Relaxed structures from a DFT study of these cases:
- MoCl5 adsorbed on a full inhibitor layer of hexafluoroacetylacetone (enol) (bound by Hhfac → C5HO2F6* + ½ H2; 2.8 per nm²) on bare TiN(100)
- the reaction MoCl5 → MoCl4* + Cl* at a full inhibitor layer of hexafluoroacetylacetone (enol) (bound by Hhfac → C5HO2F6* + ½ H2; 2.8 per nm²) on bare TiN(100)
- the reaction [C5HF6O2]* + MoCl5 → Cl* + [C5HF6O2]MoCl4* at a full inhibitor layer of hexafluoroacetylacetone (enol) (bound by Hhfac → C5HO2F6* + ½ H2; 2.8 per nm²) on bare TiN(100)
- MoCl5 adsorbed on a full inhibitor layer of hexafluoroacetylacetone (enol) (bound by Hhfac → C5HO2F6* + ½ H2; 2.8 per nm²), less one molecule per cell, on bare TiN(100)

They can include metastable forms and reference structures, such as a clean host or a free molecule. Learned potentials proposed many of the starting structures, and made any amorphous part.

A slab (C20F24H4N80O8Ti80, net moment 1.1 μB), relaxed in r2SCAN+rVV10 with the first 80 atoms held:
216
Lattice="13.3585 0 0 0 13.3585 0 0 0 25" pbc="T T F"
N 0 0 6
N 6.679 0 6
Ti 4.676 0.668 6
Ti 11.355 0.668 6
N 2.672 1.336 6
N 9.351 1.336 6
Ti 0.668 2.004 6
Ti 7.347 2.004 6
N 5.343 2.672 6
N 12.023 2.672 6
Ti 3.34 3.34 6
Ti 10.019 3.34 6
N 1.336 4.008 6
N 8.015 4.008 6
Ti 6.011 4.676 6
Ti 12.691 4.676 6
N 4.008 5.343 6
N 10.687 5.343 6
Ti 2.004 6.011 6
Ti 8.683 6.011 6
N 0 6.679 6
N 6.679 6.679 6
Ti 4.676 7.347 6
Ti 11.355 7.347 6
N 2.672 8.015 6
N 9.351 8.015 6
Ti 0.668 8.683 6
Ti 7.347 8.683 6
N 5.343 9.351 6
N 12.023 9.351 6
Ti 3.34 10.019 6
Ti 10.019 10.019 6
N 1.336 10.687 6
N 8.015 10.687 6
Ti 6.011 11.355 6
Ti 12.691 11.355 6
N 4.008 12.023 6
N 10.687 12.023 6
Ti 2.004 12.691 6
Ti 8.683 12.691 6
Ti 0 0 8.112
Ti 6.679 0 8.112
N 4.676 0.668 8.112
N 11.355 0.668 8.112
Ti 2.672 1.336 8.112
Ti 9.351 1.336 8.112
N 0.668 2.004 8.112
N 7.347 2.004 8.112
Ti 5.343 2.672 8.112
Ti 12.023 2.672 8.112
N 3.34 3.34 8.112
N 10.019 3.34 8.112
Ti 1.336 4.008 8.112
Ti 8.015 4.008 8.112
N 6.011 4.676 8.112
N 12.691 4.676 8.112
Ti 4.008 5.343 8.112
Ti 10.687 5.343 8.112
N 2.004 6.011 8.112
N 8.683 6.011 8.112
Ti 0 6.679 8.112
Ti 6.679 6.679 8.112
N 4.676 7.347 8.112
N 11.355 7.347 8.112
Ti 2.672 8.015 8.112
Ti 9.351 8.015 8.112
N 0.668 8.683 8.112
N 7.347 8.683 8.112
Ti 5.343 9.351 8.112
Ti 12.023 9.351 8.112
N 3.34 10.019 8.112
N 10.019 10.019 8.112
Ti 1.336 10.687 8.112
Ti 8.015 10.687 8.112
N 6.011 11.355 8.112
N 12.691 11.355 8.112
Ti 4.008 12.023 8.112
Ti 10.687 12.023 8.112
N 2.004 12.691 8.112
N 8.683 12.691 8.112
Ti 4.672 0.652 10.214
Ti 11.332 0.69 10.213
N 2.671 1.328 10.24
Ti 0.665 1.997 10.223
Ti 7.374 2.021 10.213
N 5.346 2.668 10.238
N 12.017 2.673 10.246
Ti 3.334 3.342 10.221
Ti 9.995 3.329 10.231
N 1.334 4.008 10.236
Ti 6.034 4.67 10.208
Ti 12.688 4.665 10.23
N 10.687 5.34 10.249
N 4.014 5.35 10.241
Ti 2.001 6.025 10.21
Ti 8.688 6.012 10.234
N 6.677 6.685 10.25
Ti 4.663 7.382 10.226
Ti 11.345 7.358 10.227
Ti 0.704 8.689 10.228
Ti 7.361 8.695 10.234
N 12.027 9.35 10.248
Ti 3.337 10.027 10.239
Ti 9.987 10.004 10.22
Ti 6.005 11.322 10.227
Ti 12.709 11.348 10.219
N 10.688 12.019 10.245
Ti 2.021 12.662 10.219
Ti 8.678 12.69 10.226
N 6.678 13.357 10.246
N 13.357 13.356 10.241
N 9.349 1.335 10.266
N 8.017 4.015 10.265
N 13.354 6.683 10.251
N 2.675 8.019 10.268
N 9.35 8.01 10.265
N 5.344 9.35 10.273
N 1.338 10.685 10.271
N 8.011 10.69 10.26
N 4.014 12.019 10.259
Ti 6.685 0.005 12.231
Ti 2.671 1.34 12.233
Ti 5.329 2.679 12.222
Ti 1.339 3.993 12.227
Ti 4 5.34 12.225
Ti 10.684 5.348 12.24
Ti 6.681 6.67 12.237
Ti 12.029 9.35 12.229
Ti 10.681 12.032 12.226
Ti 0.002 13.355 12.226
N 4.68 0.693 12.331
N 11.367 0.655 12.321
N 7.325 1.987 12.31
Ti 12.039 2.665 12.282
N 10.028 3.362 12.312
N 5.99 4.679 12.325
N 2.007 5.99 12.307
N 8.684 6.011 12.329
Ti 0.004 6.648 12.271
N 4.685 7.322 12.334
N 11.375 7.338 12.348
N 0.645 8.678 12.312
N 7.345 8.667 12.31
N 3.336 10.022 12.287
N 10.043 10.03 12.308
N 6.019 11.369 12.295
N 12.672 11.362 12.328
N 1.99 12.713 12.322
N 8.685 12.701 12.328
Ti 9.343 1.336 12.447
N 0.676 1.996 12.361
N 3.339 3.341 12.38
N 12.692 4.667 12.351
Ti 2.684 8.014 12.443
Ti 9.353 8.018 12.446
Ti 8.011 10.683 12.422
Ti 4.026 12.04 12.413
Ti 7.996 3.994 12.472
Ti 5.346 9.354 12.452
Ti 1.35 10.701 12.481
O 9.426 1.576 14.343
O 2.469 8.04 14.34
O 8.065 10.675 14.341
O 4.071 12.046 14.336
O 7.892 3.972 14.367
O 9.375 8.116 14.373
O 5.223 9.402 14.385
O 1.26 10.675 14.378
F 12.169 2.551 14.593
F 0.186 6.176 14.654
C 9.951 2.197 15.344
C 1.643 7.902 15.325
F 11.673 0.576 15.39
F 2.166 5.58 15.359
C 0.799 10.206 15.494
F 12.024 11.192 15.494
C 11.38 1.854 15.585
C 8.292 3.96 15.591
C 1.22 6.493 15.588
F 4.993 7.132 15.644
C 9.449 8.414 15.605
C 4.793 9.487 15.577
C 8.297 10.589 15.583
C 3.946 11.798 15.571
F 2.656 0.422 15.677
F 7.001 12.563 15.722
F 7.564 6.169 15.918
F 10.359 6.233 15.873
C 0.946 8.917 15.971
C 9.356 3.22 16.077
C 8.94 9.542 16.237
C 4.226 10.595 16.204
C 13.204 11.142 16.19
F 0.316 12.395 16.229
C 10.296 7.454 16.43
C 4.988 8.225 16.417
C 7.911 11.83 16.382
C 3.502 13.007 16.389
F 6.233 4.584 16.549
C 7.534 4.929 16.461
F 11.572 7.913 16.487
F 8.99 12.621 16.578
F 4.56 0.423 16.7
F 11.881 2.254 16.74
F 0.685 6.27 16.776
H 0.402 8.657 16.865
H 9.77 3.482 17.04
F 6.157 8.263 17.084
F 4.018 8.072 17.336
H 9.07 9.621 17.308
H 3.992 10.509 17.255
F 12.9 10.77 17.436
F 2.897 12.669 17.532
F 7.412 11.533 17.59
F 8.021 5.015 17.702
F 9.87 7.32 17.688

A slab (C20Cl5F24H4MoN80O8Ti80, net moment 2 μB), relaxed in r2SCAN+rVV10 with the first 80 atoms held:
222
Lattice="13.3585 0 0 0 13.3585 0 0 0 25" pbc="T T F"
N 0 0 6
N 6.679 0 6
Ti 4.676 0.668 6
Ti 11.355 0.668 6
N 2.672 1.336 6
N 9.351 1.336 6
Ti 0.668 2.004 6
Ti 7.347 2.004 6
N 5.343 2.672 6
N 12.023 2.672 6
Ti 3.34 3.34 6
Ti 10.019 3.34 6
N 1.336 4.008 6
N 8.015 4.008 6
Ti 6.011 4.676 6
Ti 12.691 4.676 6
N 4.008 5.343 6
N 10.687 5.343 6
Ti 2.004 6.011 6
Ti 8.683 6.011 6
N 0 6.679 6
N 6.679 6.679 6
Ti 4.676 7.347 6
Ti 11.355 7.347 6
N 2.672 8.015 6
N 9.351 8.015 6
Ti 0.668 8.683 6
Ti 7.347 8.683 6
N 5.343 9.351 6
N 12.023 9.351 6
Ti 3.34 10.019 6
Ti 10.019 10.019 6
N 1.336 10.687 6
N 8.015 10.687 6
Ti 6.011 11.355 6
Ti 12.691 11.355 6
N 4.008 12.023 6
N 10.687 12.023 6
Ti 2.004 12.691 6
Ti 8.683 12.691 6
Ti 0 0 8.112
Ti 6.679 0 8.112
N 4.676 0.668 8.112
N 11.355 0.668 8.112
Ti 2.672 1.336 8.112
Ti 9.351 1.336 8.112
N 0.668 2.004 8.112
N 7.347 2.004 8.112
Ti 5.343 2.672 8.112
Ti 12.023 2.672 8.112
N 3.34 3.34 8.112
N 10.019 3.34 8.112
Ti 1.336 4.008 8.112
Ti 8.015 4.008 8.112
N 6.011 4.676 8.112
N 12.691 4.676 8.112
Ti 4.008 5.343 8.112
Ti 10.687 5.343 8.112
N 2.004 6.011 8.112
N 8.683 6.011 8.112
Ti 0 6.679 8.112
Ti 6.679 6.679 8.112
N 4.676 7.347 8.112
N 11.355 7.347 8.112
Ti 2.672 8.015 8.112
Ti 9.351 8.015 8.112
N 0.668 8.683 8.112
N 7.347 8.683 8.112
Ti 5.343 9.351 8.112
Ti 12.023 9.351 8.112
N 3.34 10.019 8.112
N 10.019 10.019 8.112
Ti 1.336 10.687 8.112
Ti 8.015 10.687 8.112
N 6.011 11.355 8.112
N 12.691 11.355 8.112
Ti 4.008 12.023 8.112
Ti 10.687 12.023 8.112
N 2.004 12.691 8.112
N 8.683 12.691 8.112
N -0.001 -0.001 10.238
Ti 4.666 0.654 10.199
Ti 11.332 0.675 10.213
N 2.667 1.334 10.235
Ti 0.661 2.006 10.224
Ti 7.369 2.024 10.218
N 5.346 2.676 10.241
Ti 3.337 3.346 10.227
Ti 10.004 3.341 10.24
N 1.331 4.014 10.242
Ti 6.038 4.703 10.213
Ti 12.68 4.682 10.233
Ti 1.988 6.033 10.227
Ti 11.354 7.339 10.225
Ti 0.697 8.68 10.231
N 12.026 9.349 10.225
Ti 3.34 10.008 10.246
Ti 9.984 10.012 10.215
Ti 6.011 11.31 10.23
Ti 12.714 11.345 10.217
N 4.014 12.013 10.239
N 10.693 12.016 10.239
Ti 2.016 12.664 10.213
Ti 8.684 12.682 10.22
N 6.676 13.353 10.235
N 9.349 1.333 10.254
N 12.016 2.674 10.251
N 8.017 4.014 10.268
N 10.677 5.341 10.256
N 4.01 5.355 10.251
Ti 8.672 6.015 10.252
N 6.681 6.689 10.271
N 13.353 6.682 10.255
Ti 4.689 7.375 10.252
N 2.681 8.012 10.273
N 9.349 8.014 10.282
Ti 7.341 8.681 10.259
N 5.343 9.347 10.293
N 1.345 10.681 10.268
N 8.009 10.683 10.273
Ti 6.681 0.016 12.217
Ti 2.668 1.353 12.23
Ti 5.317 2.668 12.227
Ti 1.334 4.005 12.24
Ti 4.006 5.335 12.243
Ti 12.066 9.364 12.224
Ti 10.693 12.009 12.249
Ti 0.009 13.352 12.226
N 11.372 0.648 12.318
N 4.675 0.695 12.289
N 7.316 1.966 12.298
Ti 12.029 2.656 12.279
N 10.015 3.339 12.305
N 5.991 4.67 12.296
N 12.688 4.66 12.342
Ti 10.664 5.328 12.342
N 1.998 5.984 12.333
N 8.691 6.022 12.288
N 4.688 7.335 12.33
N 11.346 7.351 12.27
N 0.668 8.69 12.294
N 7.361 8.698 12.328
N 3.344 10.015 12.3
N 10.031 10.025 12.274
N 6.02 11.364 12.295
N 12.701 11.37 12.303
Ti 3.988 12.046 12.346
N 1.984 12.716 12.31
N 8.685 12.691 12.299
Ti 9.359 1.315 12.393
N 0.668 1.999 12.371
N 3.337 3.342 12.386
Ti 7.976 3.941 12.431
Ti 13.332 6.668 12.367
Ti 2.657 7.997 12.45
Ti 9.398 8.058 12.43
Ti 6.702 6.672 12.503
Ti 5.317 9.372 12.545
Ti 1.361 10.685 12.47
Ti 7.998 10.712 12.523
O 4.041 12.142 14.227
O 9.431 1.464 14.306
O 7.663 3.648 14.383
O 2.621 7.898 14.385
F 12.199 9.673 14.424
O 1.453 10.597 14.423
O 8.055 10.864 14.373
O 9.803 8.284 14.489
O 5.226 9.548 14.527
F 10.815 11.369 14.539
F 11.989 2.474 14.742
Cl 6.892 6.64 14.716
Cl 13.044 6.923 14.74
Cl 10.352 5.229 14.801
C 11.197 10.195 15.209
F 5.167 1.138 15.264
C 9.77 2.028 15.398
C 4.407 12.279 15.426
C 10.112 9.186 15.495
F 3.053 0.857 15.575
C 7.777 3.359 15.601
C 2.343 7.977 15.615
C 8.345 10.874 15.648
F 11.609 0.548 15.675
C 11.23 1.821 15.735
C 5.157 9.964 15.73
C 1.519 10.316 15.664
F 7.232 12.977 15.674
F 5.474 3.875 15.774
F 3.46 5.89 15.819
C 4.262 0.355 15.914
Mo 10.841 7.275 15.99
F 0.461 12.417 15.98
C 8.924 2.784 16.179
C 4.885 11.25 16.205
C 1.881 9.118 16.271
C 9.118 9.969 16.266
F 11.758 10.637 16.31
C 2.573 6.683 16.446
C 7.993 12.144 16.407
C 6.583 3.695 16.507
F 5.093 7.721 16.487
F 1.464 5.95 16.611
C 1.157 11.468 16.621
F 9.128 12.826 16.688
F 11.608 2.341 16.887
C 5.409 8.95 16.862
F 2.262 12.063 17.124
F 4.442 0.506 17.216
H 9.148 2.969 17.222
F 6.786 4.786 17.243
F 6.683 8.949 17.268
H 1.778 9.063 17.345
H 9.276 10.049 17.334
H 4.998 11.425 17.263
F 6.356 2.677 17.357
Cl 9.101 6.851 17.429
F 7.388 11.925 17.58
F 3.015 6.961 17.676
Cl 12.196 7.893 17.736
F 0.456 11.053 17.678
F 4.661 9.258 17.943
